Relaxed structures from a DFT study of an adlayer of Me-amd on Ru/Si-terminated CsCl-type RuSi(110)

They can include metastable forms and reference structures, such as a clean host or a free molecule. Learned potentials proposed many of the starting structures, and made any amorphous part.

A slab (C4H9N2Ru32Si32), relaxed in rev-vdW-DF2 with the first 32 atoms held:
79
Lattice="10.1525 0 0 -3.3842 9.5719 0 0 0 25" pbc="T T F"
Ru 0.846 1.196 6
Si 3.384 1.196 6
Ru 5.922 1.196 6
Si 8.46 1.196 6
Si 0 3.59 6
Ru 2.538 3.59 6
Si 5.076 3.59 6
Ru 7.614 3.59 6
Ru -0.846 5.982 6
Si 1.692 5.982 6
Ru 4.23 5.982 6
Si 6.768 5.982 6
Si -1.692 8.375 6
Ru 0.846 8.375 6
Si 3.384 8.375 6
Ru 5.922 8.375 6
Si 0 0 8.072
Ru 2.538 0 8.072
Si 5.076 0 8.072
Ru 7.614 0 8.072
Ru -0.846 2.393 8.072
Si 1.692 2.393 8.072
Ru 4.23 2.393 8.072
Si 6.768 2.393 8.072
Si -1.692 4.786 8.072
Ru 0.846 4.786 8.072
Si 3.384 4.786 8.072
Ru 5.922 4.786 8.072
Ru -2.538 7.179 8.072
Si 0 7.179 8.072
Ru 2.538 7.179 8.072
Si 5.076 7.179 8.072
Ru 0.809 1.222 10.116
Ru 5.923 1.2 10.088
Ru 2.502 3.616 10.116
Ru 7.652 3.564 10.119
Ru -0.81 5.956 10.119
Ru 4.23 5.978 10.089
Ru 0.843 8.373 10.088
Ru 5.926 8.377 10.089
Si 3.39 1.192 10.185
Si 8.454 1.188 10.203
Si -0.001 3.59 10.228
Si 5.077 3.59 10.175
Si 1.698 5.991 10.203
Si 6.764 5.986 10.188
Si -1.692 8.374 10.175
Si 3.384 8.376 10.157
Ru 4.242 2.406 12.123
Ru 5.911 4.773 12.126
Ru -2.53 7.194 12.126
Ru 2.554 7.203 12.116
Ru 4.213 9.549 12.116
Ru -0.854 9.557 12.123
Si 1.747 2.354 12.201
Si 6.766 2.391 12.242
Si 3.387 4.789 12.243
Si 8.409 4.822 12.216
Si 0.001 7.182 12.242
Si 6.767 9.568 12.243
Si 5.059 0.012 12.275
Ru -0.822 2.425 12.26
Ru 0.824 4.752 12.26
Si 5.092 7.168 12.274
N -0.626 2.595 14.351
N 0.727 4.512 14.351
H 8.044 1.131 14.578
H 1.611 6.399 14.575
C 0.142 3.489 14.991
C 8.863 1.57 15.161
C 1.466 5.484 15.161
H 9.554 0.745 15.42
H 2.472 5.109 15.431
H 8.434 1.983 16.087
H 0.925 5.757 16.081
C 0.381 3.32 16.479
H 0.358 2.262 16.759
H 1.359 3.717 16.766
H -0.384 3.844 17.074

A slab (C4H9N2Ru32Si32), relaxed in rev-vdW-DF2 with the first 32 atoms held:
79
Lattice="10.1525 0 0 -3.3842 9.5719 0 0 0 25" pbc="T T F"
Ru 0.846 1.196 6
Si 3.384 1.196 6
Ru 5.922 1.196 6
Si 8.46 1.196 6
Si 0 3.59 6
Ru 2.538 3.59 6
Si 5.076 3.59 6
Ru 7.614 3.59 6
Ru -0.846 5.982 6
Si 1.692 5.982 6
Ru 4.23 5.982 6
Si 6.768 5.982 6
Si -1.692 8.375 6
Ru 0.846 8.375 6
Si 3.384 8.375 6
Ru 5.922 8.375 6
Si 0 0 8.072
Ru 2.538 0 8.072
Si 5.076 0 8.072
Ru 7.614 0 8.072
Ru -0.846 2.393 8.072
Si 1.692 2.393 8.072
Ru 4.23 2.393 8.072
Si 6.768 2.393 8.072
Si -1.692 4.786 8.072
Ru 0.846 4.786 8.072
Si 3.384 4.786 8.072
Ru 5.922 4.786 8.072
Ru -2.538 7.179 8.072
Si 0 7.179 8.072
Ru 2.538 7.179 8.072
Si 5.076 7.179 8.072
Ru 0.839 1.186 10.086
Ru 5.913 1.198 10.091
Ru 2.522 3.572 10.051
Ru 7.607 3.589 10.082
Ru -0.844 5.989 10.09
Ru 4.215 6.022 10.08
Ru 0.903 8.328 10.127
Ru 5.926 8.377 10.1
Si 3.378 1.201 10.167
Si 8.462 1.195 10.172
Si -0.002 3.583 10.172
Si 5.048 3.612 10.188
Si 1.715 5.945 10.225
Si 6.769 5.984 10.179
Si -1.697 8.375 10.183
Si 3.394 8.37 10.212
Ru 2.554 -0.001 12.107
Ru 7.615 0.024 12.125
Ru 4.198 2.425 12.121
Ru 9.299 2.387 12.116
Ru 0.823 4.753 12.128
Ru 5.916 4.794 12.118
Ru -2.538 7.181 12.137
Si 5.078 0.045 12.195
Si -0.016 7.171 12.218
Si 5.083 7.171 12.219
Si 0.017 0.012 12.285
Si 1.696 2.4 12.266
Si 6.767 2.406 12.258
Si 8.445 4.776 12.283
Ru 2.56 7.125 12.291
Si 3.394 4.797 12.724
N 2.561 7.08 14.442
N 3.407 4.922 14.553
H 1.265 8.718 14.647
H 3.924 2.907 14.656
C 3.051 6.081 15.156
C 2.133 8.281 15.159
H 2.933 9.044 15.169
C 3.844 3.77 15.339
H 4.842 3.922 15.786
H 3.117 3.511 16.124
H 1.824 8.067 16.191
C 3.261 6.212 16.646
H 3.656 7.204 16.895
H 3.97 5.464 17.012
H 2.316 6.077 17.196

A slab (C4H9N2Ru32Si32), relaxed in rev-vdW-DF2 with the first 32 atoms held:
79
Lattice="10.1525 0 0 -3.3842 9.5719 0 0 0 25" pbc="T T F"
Ru 0.846 1.196 6
Si 3.384 1.196 6
Ru 5.922 1.196 6
Si 8.46 1.196 6
Si 0 3.59 6
Ru 2.538 3.59 6
Si 5.076 3.59 6
Ru 7.614 3.59 6
Ru -0.846 5.982 6
Si 1.692 5.982 6
Ru 4.23 5.982 6
Si 6.768 5.982 6
Si -1.692 8.375 6
Ru 0.846 8.375 6
Si 3.384 8.375 6
Ru 5.922 8.375 6
Si 0 0 8.072
Ru 2.538 0 8.072
Si 5.076 0 8.072
Ru 7.614 0 8.072
Ru -0.846 2.393 8.072
Si 1.692 2.393 8.072
Ru 4.23 2.393 8.072
Si 6.768 2.393 8.072
Si -1.692 4.786 8.072
Ru 0.846 4.786 8.072
Si 3.384 4.786 8.072
Ru 5.922 4.786 8.072
Ru -2.538 7.179 8.072
Si 0 7.179 8.072
Ru 2.538 7.179 8.072
Si 5.076 7.179 8.072
Ru 0.839 1.186 10.086
Ru 5.913 1.198 10.091
Ru 2.522 3.571 10.051
Ru 7.607 3.589 10.082
Ru -0.844 5.989 10.09
Ru 4.215 6.022 10.08
Ru 0.903 8.328 10.128
Ru 5.926 8.376 10.1
Si 3.378 1.201 10.167
Si 8.463 1.195 10.172
Si -0.002 3.583 10.171
Si 5.048 3.612 10.188
Si 1.715 5.945 10.225
Si 6.769 5.984 10.18
Si -1.697 8.375 10.183
Si 3.395 8.37 10.212
Ru 2.554 -0.001 12.107
Ru 7.615 0.024 12.125
Ru 4.198 2.425 12.121
Ru 9.299 2.387 12.116
Ru 0.823 4.754 12.127
Ru 5.916 4.794 12.118
Ru -2.537 7.181 12.138
Si 5.078 0.044 12.195
Si -0.015 7.171 12.218
Si 5.084 7.171 12.219
Si 0.017 0.012 12.285
Si 1.696 2.399 12.266
Si 6.767 2.406 12.258
Si 8.445 4.776 12.282
Ru 2.561 7.124 12.292
Si 3.394 4.796 12.724
N 2.564 7.08 14.443
N 3.4 4.918 14.553
H 1.278 8.726 14.65
H 3.915 2.903 14.652
C 3.047 6.078 15.157
C 2.148 8.286 15.157
H 2.952 9.045 15.158
C 3.832 3.764 15.338
H 4.826 3.913 15.792
H 3.099 3.501 16.117
H 1.846 8.079 16.193
C 3.251 6.206 16.648
H 3.669 7.189 16.897
H 3.938 5.442 17.021
H 2.299 6.097 17.191

A slab (C4H9N2Ru32Si32), relaxed in rev-vdW-DF2 with the first 32 atoms held:
79
Lattice="10.1525 0 0 -3.3842 9.5719 0 0 0 25" pbc="T T F"
Ru 0.846 1.196 6
Si 3.384 1.196 6
Ru 5.922 1.196 6
Si 8.46 1.196 6
Si 0 3.59 6
Ru 2.538 3.59 6
Si 5.076 3.59 6
Ru 7.614 3.59 6
Ru -0.846 5.982 6
Si 1.692 5.982 6
Ru 4.23 5.982 6
Si 6.768 5.982 6
Si -1.692 8.375 6
Ru 0.846 8.375 6
Si 3.384 8.375 6
Ru 5.922 8.375 6
Si 0 0 8.072
Ru 2.538 0 8.072
Si 5.076 0 8.072
Ru 7.614 0 8.072
Ru -0.846 2.393 8.072
Si 1.692 2.393 8.072
Ru 4.23 2.393 8.072
Si 6.768 2.393 8.072
Si -1.692 4.786 8.072
Ru 0.846 4.786 8.072
Si 3.384 4.786 8.072
Ru 5.922 4.786 8.072
Ru -2.538 7.179 8.072
Si 0 7.179 8.072
Ru 2.538 7.179 8.072
Si 5.076 7.179 8.072
Ru 0.838 1.196 10.082
Ru 5.906 1.179 10.051
Ru 2.54 3.596 10.09
Ru 7.599 3.629 10.08
Ru 4.287 5.935 10.127
Ru -0.843 5.983 10.1
Ru 0.839 8.365 10.086
Ru 5.913 8.377 10.091
Si 3.382 1.19 10.171
Si 8.432 1.219 10.188
Si 0.001 3.591 10.18
Si 5.099 3.552 10.225
Si 1.687 5.982 10.183
Si 6.778 5.977 10.212
Si -1.69 8.374 10.172
Si 3.378 8.38 10.167
Ru 7.582 0.031 12.121
Ru 4.206 2.36 12.127
Ru 9.3 2.401 12.118
Ru 0.846 4.787 12.138
Ru -2.538 7.202 12.125
Ru 2.554 7.178 12.107
Ru -0.854 9.566 12.117
Si -1.686 4.778 12.219
Si 3.368 4.778 12.218
Si 5.078 7.223 12.195
Si -0.002 0.013 12.258
Si 5.08 0.006 12.266
Si 1.676 2.382 12.282
Ru 5.944 4.731 12.292
Si 0.017 7.19 12.285
Si 6.778 2.403 12.724
N 5.942 4.685 14.443
N 6.785 2.526 14.553
H 4.649 6.325 14.647
H 7.299 0.51 14.654
C 6.428 3.684 15.157
C 5.517 5.888 15.159
H 6.318 6.649 15.167
C 7.216 1.372 15.339
H 8.21 1.521 15.792
H 6.483 1.111 16.118
H 5.209 5.675 16.192
C 6.631 3.812 16.649
H 7.034 4.8 16.901
H 7.33 3.057 17.018
H 5.681 3.686 17.192

A slab (C4H9N2Ru32Si32), relaxed in rev-vdW-DF2 with the first 32 atoms held:
79
Lattice="10.1525 0 0 -3.3842 9.5719 0 0 0 25" pbc="T T F"
Ru 0.846 1.196 6
Si 3.384 1.196 6
Ru 5.922 1.196 6
Si 8.46 1.196 6
Si 0 3.59 6
Ru 2.538 3.59 6
Si 5.076 3.59 6
Ru 7.614 3.59 6
Ru -0.846 5.982 6
Si 1.692 5.982 6
Ru 4.23 5.982 6
Si 6.768 5.982 6
Si -1.692 8.375 6
Ru 0.846 8.375 6
Si 3.384 8.375 6
Ru 5.922 8.375 6
Si 0 0 8.072
Ru 2.538 0 8.072
Si 5.076 0 8.072
Ru 7.614 0 8.072
Ru -0.846 2.393 8.072
Si 1.692 2.393 8.072
Ru 4.23 2.393 8.072
Si 6.768 2.393 8.072
Si -1.692 4.786 8.072
Ru 0.846 4.786 8.072
Si 3.384 4.786 8.072
Ru 5.922 4.786 8.072
Ru -2.538 7.179 8.072
Si 0 7.179 8.072
Ru 2.538 7.179 8.072
Si 5.076 7.179 8.072
Ru 0.831 1.236 10.08
Ru 5.924 1.203 10.09
Ru 7.672 3.541 10.128
Ru 2.542 3.591 10.1
Ru -0.855 5.984 10.091
Ru 4.223 5.972 10.086
Ru 0.838 8.375 10.082
Ru 5.906 8.358 10.051
Si 3.385 1.197 10.18
Si 8.484 1.159 10.224
Si 0.01 3.584 10.212
Si 5.071 3.588 10.183
Si 1.694 5.981 10.172
Si 6.762 5.987 10.167
Si -1.72 8.398 10.188
Si 3.382 8.369 10.171
Ru 2.531 0.008 12.118
Ru 4.231 2.394 12.138
Ru 0.846 4.81 12.124
Ru 5.938 4.784 12.107
Ru 2.531 7.173 12.116
Ru 7.581 7.21 12.12
Ru 4.207 9.54 12.127
Si 1.701 2.385 12.219
Si 6.755 2.385 12.22
Si -1.691 4.83 12.194
Ru -0.821 2.338 12.292
Si 3.401 4.797 12.285
Si -0.002 7.192 12.258
Si 5.08 7.184 12.264
Si 1.676 9.561 12.282
Si 0.008 0.009 12.723
N -0.807 2.297 14.444
N 0.005 0.126 14.553
H 7.268 7.677 14.647
H 8.082 3.958 14.662
H -0.383 4.264 15.126
C -0.337 1.288 15.158
C -1.195 3.514 15.154
C -2.966 8.535 15.336
H -1.975 8.672 15.8
H 6.443 8.276 16.106
H 8.68 3.323 16.2
C -0.134 1.413 16.65
H 0.326 2.378 16.897
H 0.516 0.622 17.031
H 9.059 1.35 17.188

A slab (C8H18N4Ru32Si32), relaxed in rev-vdW-DF2 with the first 32 atoms held:
94
Lattice="10.1525 0 0 -3.3842 9.5719 0 0 0 25" pbc="T T F"
Ru 0.846 1.196 6
Si 3.384 1.196 6
Ru 5.922 1.196 6
Si 8.46 1.196 6
Si 0 3.59 6
Ru 2.538 3.59 6
Si 5.076 3.59 6
Ru 7.614 3.59 6
Ru -0.846 5.982 6
Si 1.692 5.982 6
Ru 4.23 5.982 6
Si 6.768 5.982 6
Si -1.692 8.375 6
Ru 0.846 8.375 6
Si 3.384 8.375 6
Ru 5.922 8.375 6
Si 0 0 8.072
Ru 2.538 0 8.072
Si 5.076 0 8.072
Ru 7.614 0 8.072
Ru -0.846 2.393 8.072
Si 1.692 2.393 8.072
Ru 4.23 2.393 8.072
Si 6.768 2.393 8.072
Si -1.692 4.786 8.072
Ru 0.846 4.786 8.072
Si 3.384 4.786 8.072
Ru 5.922 4.786 8.072
Ru -2.538 7.179 8.072
Si 0 7.179 8.072
Ru 2.538 7.179 8.072
Si 5.076 7.179 8.072
Ru 0.848 1.197 10.135
Ru 5.925 1.197 10.135
Ru 2.589 3.554 10.119
Ru 7.665 3.554 10.119
Ru -0.847 5.983 10.088
Si 1.691 5.982 10.145
Ru 4.23 5.983 10.088
Si 6.768 5.982 10.145
Ru 0.796 8.411 10.117
Ru 5.872 8.411 10.117
Si 3.384 1.198 10.22
Si 8.46 1.198 10.22
Si 0.006 3.602 10.205
Si 5.082 3.602 10.205
Si -1.698 8.362 10.204
Si 3.378 8.362 10.204
Ru 0.882 4.82 12.108
Ru 5.959 4.82 12.108
Ru 2.497 7.146 12.107
Ru 7.573 7.146 12.107
Si 1.663 2.446 12.172
Si 6.739 2.446 12.172
Si -3.35 9.52 12.159
Si 1.726 9.52 12.159
Ru 2.546 0.051 12.269
Ru 7.622 0.051 12.27
Ru 4.223 2.341 12.269
Ru 9.299 2.342 12.269
Si -1.668 4.796 12.272
Si 3.408 4.796 12.272
Si -0.03 7.168 12.271
Si 5.047 7.168 12.271
N 2.733 0.22 14.369
N 7.81 0.22 14.369
N 4.145 2.094 14.369
N 9.222 2.094 14.369
H 0.049 3.936 14.574
H 5.123 3.935 14.575
H -2.166 8.36 14.589
H 2.911 8.362 14.59
C 3.526 1.091 15.007
C 8.604 1.093 15.007
C -0.154 3.04 15.173
C 4.92 3.039 15.174
C -1.343 8.787 15.177
C 3.733 8.788 15.177
H -0.676 7.945 15.446
H 4.401 7.946 15.447
H 0.829 2.619 15.464
H 5.904 2.619 15.466
H -0.693 3.356 16.082
H 4.38 3.356 16.082
H -1.768 9.213 16.102
H 3.309 9.214 16.102
C 3.749 0.918 16.498
C 8.826 0.92 16.499
H -0.352 1.316 16.8
H 4.723 1.316 16.801
H 0.334 9.432 16.778
H 5.409 9.434 16.779
H 2.978 1.443 17.088
H 8.056 1.447 17.088

A slab (C8H18N4Ru32Si32), relaxed in rev-vdW-DF2 with the first 32 atoms held:
94
Lattice="10.1525 0 0 -3.3842 9.5719 0 0 0 25" pbc="T T F"
Ru 0.846 1.196 6
Si 3.384 1.196 6
Ru 5.922 1.196 6
Si 8.46 1.196 6
Si 0 3.59 6
Ru 2.538 3.59 6
Si 5.076 3.59 6
Ru 7.614 3.59 6
Ru -0.846 5.982 6
Si 1.692 5.982 6
Ru 4.23 5.982 6
Si 6.768 5.982 6
Si -1.692 8.375 6
Ru 0.846 8.375 6
Si 3.384 8.375 6
Ru 5.922 8.375 6
Si 0 0 8.072
Ru 2.538 0 8.072
Si 5.076 0 8.072
Ru 7.614 0 8.072
Ru -0.846 2.393 8.072
Si 1.692 2.393 8.072
Ru 4.23 2.393 8.072
Si 6.768 2.393 8.072
Si -1.692 4.786 8.072
Ru 0.846 4.786 8.072
Si 3.384 4.786 8.072
Ru 5.922 4.786 8.072
Ru -2.538 7.179 8.072
Si 0 7.179 8.072
Ru 2.538 7.179 8.072
Si 5.076 7.179 8.072
Ru 0.824 1.168 10.044
Ru 2.512 3.605 10.041
Ru 5.901 1.196 10.082
Ru 7.606 3.591 10.069
Ru -0.794 5.939 10.123
Ru 4.215 6.019 10.088
Ru 0.899 8.319 10.129
Ru 5.913 8.371 10.091
Si 3.353 1.236 10.178
Si 8.456 1.19 10.152
Si 0.029 3.554 10.216
Si 5.046 3.615 10.187
Si 6.766 5.988 10.169
Si -1.695 8.385 10.168
Si 3.391 8.364 10.206
Si 1.723 5.934 10.298
Ru 2.536 0.044 12.104
Ru 7.603 0.026 12.113
Ru 4.191 2.443 12.125
Ru 9.264 2.354 12.1
Ru 5.944 4.801 12.113
Ru -2.528 7.194 12.108
Si 5.072 0.052 12.182
Si 8.438 4.78 12.194
Si -0.011 7.224 12.192
Si 5.098 7.186 12.205
Si 0.024 0.023 12.264
Si 6.747 2.401 12.258
Ru 0.83 4.707 12.3
Ru 2.569 7.138 12.305
Si 1.727 2.421 12.737
Si 3.424 4.795 12.752
N 0.57 4.576 14.453
N 2.688 7.132 14.457
N 1.485 2.442 14.568
N 3.66 5.027 14.571
H 0.031 6.596 14.621
H 2.523 0.648 14.709
H 4.357 3.071 14.705
H 1.367 8.744 14.685
C 0.855 3.489 15.151
C -0.087 5.662 15.178
C 3.304 6.191 15.156
C 2.258 8.33 15.177
H 3.037 9.115 15.153
C 4.291 3.965 15.348
H -1.174 5.481 15.28
C 1.886 1.279 15.351
H 1.024 0.66 15.655
H 5.322 4.223 15.65
H 2.47 1.56 16.244
H 3.701 3.703 16.242
H 0.342 5.816 16.182
H 1.988 8.119 16.224
C 0.462 3.384 16.607
C 3.667 6.417 16.607
H -0.555 3.77 16.756
H 4.013 7.447 16.76
H 4.466 5.741 16.924
H 0.488 2.348 16.956
H 1.136 3.975 17.248
H 2.803 6.254 17.271

A slab (C8H18N4Ru32Si32), relaxed in rev-vdW-DF2 with the first 32 atoms held:
94
Lattice="10.1525 0 0 -3.3842 9.5719 0 0 0 25" pbc="T T F"
Ru 0.846 1.196 6
Si 3.384 1.196 6
Ru 5.922 1.196 6
Si 8.46 1.196 6
Si 0 3.59 6
Ru 2.538 3.59 6
Si 5.076 3.59 6
Ru 7.614 3.59 6
Ru -0.846 5.982 6
Si 1.692 5.982 6
Ru 4.23 5.982 6
Si 6.768 5.982 6
Si -1.692 8.375 6
Ru 0.846 8.375 6
Si 3.384 8.375 6
Ru 5.922 8.375 6
Si 0 0 8.072
Ru 2.538 0 8.072
Si 5.076 0 8.072
Ru 7.614 0 8.072
Ru -0.846 2.393 8.072
Si 1.692 2.393 8.072
Ru 4.23 2.393 8.072
Si 6.768 2.393 8.072
Si -1.692 4.786 8.072
Ru 0.846 4.786 8.072
Si 3.384 4.786 8.072
Ru 5.922 4.786 8.072
Ru -2.538 7.179 8.072
Si 0 7.179 8.072
Ru 2.538 7.179 8.072
Si 5.076 7.179 8.072
Ru 0.792 1.229 10.119
Ru 5.926 1.202 10.081
Ru 2.489 3.63 10.119
Ru 7.613 3.585 10.128
Ru 4.281 5.943 10.121
Ru -0.842 5.985 10.128
Ru 5.976 8.341 10.121
Ru 0.842 8.37 10.081
Si 3.388 1.194 10.157
Si 8.449 1.184 10.207
Si -0.004 3.592 10.219
Si 5.07 3.576 10.206
Si 1.7 5.997 10.207
Si 6.771 5.981 10.22
Si -1.682 8.386 10.206
Si 3.381 8.378 10.158
Ru 2.555 0.037 12.111
Ru 4.201 2.365 12.111
Si -1.689 4.784 12.139
Ru 2.566 7.21 12.112
Ru 4.21 9.535 12.112
Si 6.738 2.349 12.187
Si 1.722 2.372 12.238
Si 3.386 4.789 12.196
Si 0.031 7.222 12.187
Si 6.766 9.569 12.196
Ru -0.844 2.44 12.265
Ru 0.802 4.769 12.265
Ru 5.967 4.803 12.264
Ru 7.613 7.131 12.264
Si 5.049 7.198 12.26
Si 5.074 0.002 12.403
N -0.645 2.607 14.368
N 0.712 4.524 14.368
N 6.176 4.963 14.366
N 7.533 6.88 14.366
H 8.051 1.117 14.584
H 4.71 3.483 14.58
H 1.632 6.394 14.584
H -1.713 8.756 14.581
C 0.128 3.499 15.004
C 6.951 5.853 15.001
C 8.854 1.576 15.174
C 5.509 3.943 15.175
C 1.466 5.485 15.174
C -1.881 7.849 15.175
H 9.554 0.763 15.447
H 2.466 5.095 15.448
H 6.198 3.128 15.468
H -0.883 7.471 15.468
H 8.41 1.985 16.098
H 5.055 4.368 16.088
H 0.932 5.768 16.098
H -2.432 8.135 16.088
C 0.379 3.321 16.49
C 7.202 5.676 16.487
H 0.346 2.263 16.768
H 1.365 3.707 16.769
H 7.163 4.617 16.767
H -1.965 6.062 16.766
H -0.373 3.851 17.1
H 6.451 6.209 17.092

A slab (C8H18N4Ru32Si32), relaxed in rev-vdW-DF2 with the first 32 atoms held:
94
Lattice="10.1525 0 0 -3.3842 9.5719 0 0 0 25" pbc="T T F"
Ru 0.846 1.196 6
Si 3.384 1.196 6
Ru 5.922 1.196 6
Si 8.46 1.196 6
Si 0 3.59 6
Ru 2.538 3.59 6
Si 5.076 3.59 6
Ru 7.614 3.59 6
Ru -0.846 5.982 6
Si 1.692 5.982 6
Ru 4.23 5.982 6
Si 6.768 5.982 6
Si -1.692 8.375 6
Ru 0.846 8.375 6
Si 3.384 8.375 6
Ru 5.922 8.375 6
Si 0 0 8.072
Ru 2.538 0 8.072
Si 5.076 0 8.072
Ru 7.614 0 8.072
Ru -0.846 2.393 8.072
Si 1.692 2.393 8.072
Ru 4.23 2.393 8.072
Si 6.768 2.393 8.072
Si -1.692 4.786 8.072
Ru 0.846 4.786 8.072
Si 3.384 4.786 8.072
Ru 5.922 4.786 8.072
Ru -2.538 7.179 8.072
Si 0 7.179 8.072
Ru 2.538 7.179 8.072
Si 5.076 7.179 8.072
Ru 0.795 1.233 10.118
Si 3.384 1.198 10.144
Ru 5.972 1.161 10.117
Ru 2.538 3.59 10.089
Ru 7.614 3.59 10.135
Ru 4.28 5.947 10.118
Ru -0.896 6.018 10.118
Si 1.692 5.981 10.144
Ru 0.846 8.376 10.087
Ru 5.922 8.376 10.135
Si 8.461 1.197 10.22
Si 0.011 3.599 10.206
Si 5.065 3.58 10.205
Si 6.768 5.983 10.22
Si -1.683 8.386 10.204
Si 3.375 8.365 10.204
Ru 2.558 0.048 12.106
Ru 4.213 2.346 12.108
Ru 0.864 4.833 12.108
Ru 2.518 7.131 12.106
Si 6.709 2.406 12.164
Si -1.633 4.774 12.164
Si 5.015 7.192 12.169
Si -3.324 9.559 12.169
Ru 7.659 0.024 12.269
Si 1.693 2.421 12.277
Ru 9.26 2.368 12.271
Si 3.383 4.758 12.277
Ru 5.969 4.811 12.271
Si 0.002 7.207 12.266
Ru 7.569 7.155 12.269
Si 1.689 9.544 12.264
N 7.805 0.218 14.37
N 9.108 2.171 14.371
N 6.115 5.012 14.37
N 7.411 6.969 14.371
H 3.062 8.201 14.536
H -1.381 8.556 14.541
H 5.217 3.127 14.562
H -0.124 4.046 14.557
C 8.5 1.165 15.015
C 6.712 6.025 15.014
C -0.367 3.181 15.186
C 5.433 4.004 15.184
C -2.069 7.989 15.179
C 3.733 8.781 15.18
H 0.59 2.804 15.596
H 4.46 4.373 15.564
H 4.443 8.063 15.634
H -2.787 8.717 15.605
H -0.996 3.534 16.022
H 6.046 3.674 16.04
H -1.478 7.547 16
H 3.123 9.234 15.98
C 8.609 1.1 16.527
C 6.577 6.103 16.523
H 5.594 5.744 16.849
H 8.488 0.078 16.897
H 9.583 1.469 16.868
H 6.699 7.128 16.887
H 7.833 1.721 17.006
H 7.34 5.481 17.022

A slab (C12H27N6Ru32Si32), relaxed in rev-vdW-DF2 with the first 32 atoms held:
109
Lattice="10.1525 0 0 -3.3842 9.5719 0 0 0 25" pbc="T T F"
Ru 0.846 1.196 6
Si 3.384 1.196 6
Ru 5.922 1.196 6
Si 8.46 1.196 6
Si 0 3.59 6
Ru 2.538 3.59 6
Si 5.076 3.59 6
Ru 7.614 3.59 6
Ru -0.846 5.982 6
Si 1.692 5.982 6
Ru 4.23 5.982 6
Si 6.768 5.982 6
Si -1.692 8.375 6
Ru 0.846 8.375 6
Si 3.384 8.375 6
Ru 5.922 8.375 6
Si 0 0 8.072
Ru 2.538 0 8.072
Si 5.076 0 8.072
Ru 7.614 0 8.072
Ru -0.846 2.393 8.072
Si 1.692 2.393 8.072
Ru 4.23 2.393 8.072
Si 6.768 2.393 8.072
Si -1.692 4.786 8.072
Ru 0.846 4.786 8.072
Si 3.384 4.786 8.072
Ru 5.922 4.786 8.072
Ru -2.538 7.179 8.072
Si 0 7.179 8.072
Ru 2.538 7.179 8.072
Si 5.076 7.179 8.072
Ru 0.892 1.163 10.111
Ru 2.545 3.575 10.128
Ru 7.601 3.598 10.088
Ru -0.802 5.944 10.103
Ru 4.17 5.989 10.081
Ru 0.846 8.379 10.141
Ru 5.901 8.415 10.077
Si 3.395 1.198 10.22
Ru 5.93 1.189 10.154
Si 8.456 1.179 10.174
Si -0.012 3.575 10.172
Si 5.08 3.61 10.213
Si 1.697 5.982 10.215
Si 6.735 6.009 10.158
Si -1.695 8.366 10.188
Si 3.415 8.333 10.299
Si 1.654 2.403 12.131
Ru 9.286 2.37 12.09
Ru 5.927 4.891 12.126
Ru 7.604 7.149 12.092
Si 6.764 2.486 12.167
Ru 0.875 4.759 12.228
Si 3.464 4.832 12.177
Si -0.078 7.174 12.169
Si 6.782 9.527 12.172
Si 1.739 9.56 12.158
Ru 2.575 0.047 12.268
Ru 4.216 2.369 12.269
Si -1.689 4.779 12.26
Ru 2.436 7.125 12.307
Ru 4.276 9.536 12.311
Si 5.141 7.243 12.874
N 0.948 4.834 14.338
N 2.628 0.299 14.372
N 3.938 2.239 14.384
H -0.029 2.984 14.401
N 1.878 6.988 14.42
N 7.823 0.091 14.466
H 6.417 1.628 14.62
H 5.316 3.786 14.573
H -1.672 8.002 14.564
N 5.329 7.535 14.698
H 2.067 9.06 14.65
H 6.17 5.651 14.866
C 3.188 1.328 15.018
C 1.379 5.896 15.021
C 7.328 1.294 15.132
H 8.059 2.121 15.078
C 0.341 3.746 15.101
C -1.549 8.926 15.147
C 4.516 3.327 15.168
C 5.001 8.738 15.224
C 1.938 8.173 15.273
H -2.565 9.324 15.333
H 3.773 4.125 15.371
C 5.927 6.497 15.526
H -0.523 4.093 15.701
H 1.059 3.247 15.777
H 1.012 8.3 15.856
H 6.875 6.816 15.993
H 2.78 8.139 15.985
H 4.953 2.99 16.125
H -1.09 8.664 16.117
H 7.063 1.12 16.188
H 5.237 6.147 16.314
C 2.964 1.456 16.515
C 1.281 5.873 16.536
C 5.294 9.004 16.686
H 9.037 0.46 16.831
H 1.956 1.125 16.791
H 3.081 2.488 16.858
H 1.418 4.857 16.925
H 0.29 6.221 16.876
H 2.037 6.516 17
H 3.682 0.834 17.078
H 6.054 8.319 17.073
H 4.39 8.879 17.306
